Relaxed structures: Ti5V7

In Ti5V7, one Ti atom in 15 (next to 6 V) was replaced by Zr or Ta. All runs used one cell of 36 atoms, in which the atoms and the lattice relaxed.

Ti5V7 (P-3m1), relaxed in PBEsol:
{"group": "P-3m1", "cell": {"a": 4.982, "c": 8.142}, "sites": [["Ti", "1a", 0, 0, 0], ["Ti", "2d", "1/3", "2/3", 0.5624], ["Ti", "2d", "1/3", "2/3", 0.9346], ["V", "1b", 0, 0, 0.5], ["V", "6i", 0.1734, 0.3468, 0.2573]]}

Ti5V7 (P-3m1), relaxed in HSE06 (doubtful: the cells may differ in a second way, such as a distortion that only some of them made, so their differences needn't come from the stated change):
{"group": "P-3m1", "cell": {"a": 4.986, "c": 8.283}, "sites": [["Ti", "1a", 0, 0, 0], ["Ti", "2d", "1/3", "2/3", 0.0555], ["Ti", "2d", "1/3", "2/3", 0.4423], ["V", "1b", 0, 0, 0.5], ["V", "6i", 0.1746, 0.3492, 0.7382]]}

Ti5V7 (P-3m1), relaxed in HISS (doubtful: the cells may differ in a second way, such as a distortion that only some of them made, so their differences needn't come from the stated change):
{"group": "P-3m1", "cell": {"a": 5.012, "c": 8.203}, "sites": [["Ti", "1a", 0, 0, 0], ["Ti", "2d", "1/3", "2/3", 0.0492], ["Ti", "2d", "1/3", "2/3", 0.4446], ["V", "1b", 0, 0, 0.5], ["V", "6i", 0.1759, 0.3519, 0.7378]]}

Zr substituting for Ti (next to 6 V) in Ti5V7 (P-3m1), 1 in 15, relaxed in r2SCAN:
{"group": "P-31m", "cell": {"a": 8.762, "c": 8.193}, "sites": [["Ti", "2c", "1/3", "2/3", 0], ["Ti", "6k", 0, 0.3342, 0.4381], ["Ti", "6k", 0, 0.3374, 0.0656], ["V", "1b", 0, 0, 0.5], ["V", "2d", "1/3", "2/3", 0.5], ["V", "6k", 0, 0.1776, 0.7326], ["V", "12l", 0.1611, 0.4932, 0.7439], ["Zr", "1a", 0, 0, 0]]}

Zr substituting for Ti (next to 6 V) in Ti5V7 (P-3m1), 1 in 15, relaxed in PBEsol:
{"group": "P-31m", "cell": {"a": 8.667, "c": 8.141}, "sites": [["Ti", "2c", "1/3", "2/3", 0], ["Ti", "6k", 0, 0.3342, 0.4375], ["Ti", "6k", 0, 0.3367, 0.0662], ["V", "1b", 0, 0, 0.5], ["V", "2d", "1/3", "2/3", 0.5], ["V", "6k", 0, 0.1773, 0.7343], ["V", "12l", 0.1611, 0.4936, 0.744], ["Zr", "1a", 0, 0, 0]]}

Zr substituting for Ti (next to 6 V) in Ti5V7 (P-3m1), 1 in 15, relaxed in HSE06 (doubtful: the cells may differ in a second way, such as a distortion that only some of them made, so their differences needn't come from the stated change):
{"group": "P-31m", "cell": {"a": 8.738, "c": 8.134}, "sites": [["Ti", "2c", "1/3", "2/3", 0], ["Ti", "6k", 0, 0.3345, 0.5601], ["Ti", "6k", 0, 0.3402, 0.9354], ["V", "1b", 0, 0, 0.5], ["V", "2d", "1/3", "2/3", 0.5], ["V", "6k", 0, 0.1792, 0.2704], ["V", "12l", 0.1603, 0.4916, 0.2572], ["Zr", "1a", 0, 0, 0]]}

Zr substituting for Ti (next to 6 V) in Ti5V7 (P-3m1), 1 in 15, relaxed in HISS (doubtful: the cells may differ in a second way, such as a distortion that only some of them made, so their differences needn't come from the stated change):
{"group": "P-31m", "cell": {"a": 8.851, "c": 7.939}, "sites": [["Ti", "2c", "1/3", "2/3", 0], ["Ti", "6k", 0, 0.333, 0.4378], ["Ti", "6k", 0, 0.3401, 0.0663], ["V", "1b", 0, 0, 0.5], ["V", "2d", "1/3", "2/3", 0.5], ["V", "6k", 0, 0.1857, 0.7316], ["V", "12l", 0.162, 0.4914, 0.7417], ["Zr", "1a", 0, 0, 0]]}

Ta substituting for Ti (next to 6 V) in Ti5V7 (P-3m1), 1 in 15, relaxed in r2SCAN:
{"group": "P-31m", "cell": {"a": 8.743, "c": 8.179}, "sites": [["Ta", "1a", 0, 0, 0], ["Ti", "2c", "1/3", "2/3", 0], ["Ti", "6k", 0, 0.3316, 0.0648], ["Ti", "6k", 0, 0.3328, 0.438], ["V", "1b", 0, 0, 0.5], ["V", "2d", "1/3", "2/3", 0.5], ["V", "6k", 0, 0.1758, 0.7397], ["V", "12l", 0.1605, 0.494, 0.7429]]}

Ta substituting for Ti (next to 6 V) in Ti5V7 (P-3m1), 1 in 15, relaxed in PBEsol:
{"group": "P-31m", "cell": {"a": 8.654, "c": 8.125}, "sites": [["Ta", "1a", 0, 0, 0], ["Ti", "2c", "1/3", "2/3", 0], ["Ti", "6k", 0, 0.332, 0.0654], ["Ti", "6k", 0, 0.3331, 0.4373], ["V", "1b", 0, 0, 0.5], ["V", "2d", "1/3", "2/3", 0.5], ["V", "6k", 0, 0.1757, 0.7399], ["V", "12l", 0.1605, 0.4941, 0.7436]]}

Ta substituting for Ti (next to 6 V) in Ti5V7 (P-3m1), 1 in 15, relaxed in HSE06 (doubtful: the cells may differ in a second way, such as a distortion that only some of them made, so their differences needn't come from the stated change):
{"group": "P-31m", "cell": {"a": 8.711, "c": 8.127}, "sites": [["Ta", "1a", 0, 0, 0], ["Ti", "2c", "1/3", "2/3", 0], ["Ti", "6k", 0, 0.3317, 0.0648], ["Ti", "6k", 0, 0.3329, 0.4398], ["V", "1b", 0, 0, 0.5], ["V", "2d", "1/3", "2/3", 0.5], ["V", "6k", 0, 0.1777, 0.7375], ["V", "12l", 0.1612, 0.4921, 0.7411]]}

Ta substituting for Ti (next to 6 V) in Ti5V7 (P-3m1), 1 in 15, relaxed in HISS (doubtful: the cells may differ in a second way, such as a distortion that only some of them made, so their differences needn't come from the stated change):
{"group": "P-31m", "cell": {"a": 8.811, "c": 7.974}, "sites": [["Ta", "1a", 0, 0, 0], ["Ti", "2c", "1/3", "2/3", 0], ["Ti", "6k", 0, 0.3292, 0.932], ["Ti", "6k", 0, 0.332, 0.5609], ["V", "1b", 0, 0, 0.5], ["V", "2d", "1/3", "2/3", 0.5], ["V", "6k", 0, 0.1859, 0.2572], ["V", "12l", 0.1646, 0.4963, 0.2618]]}
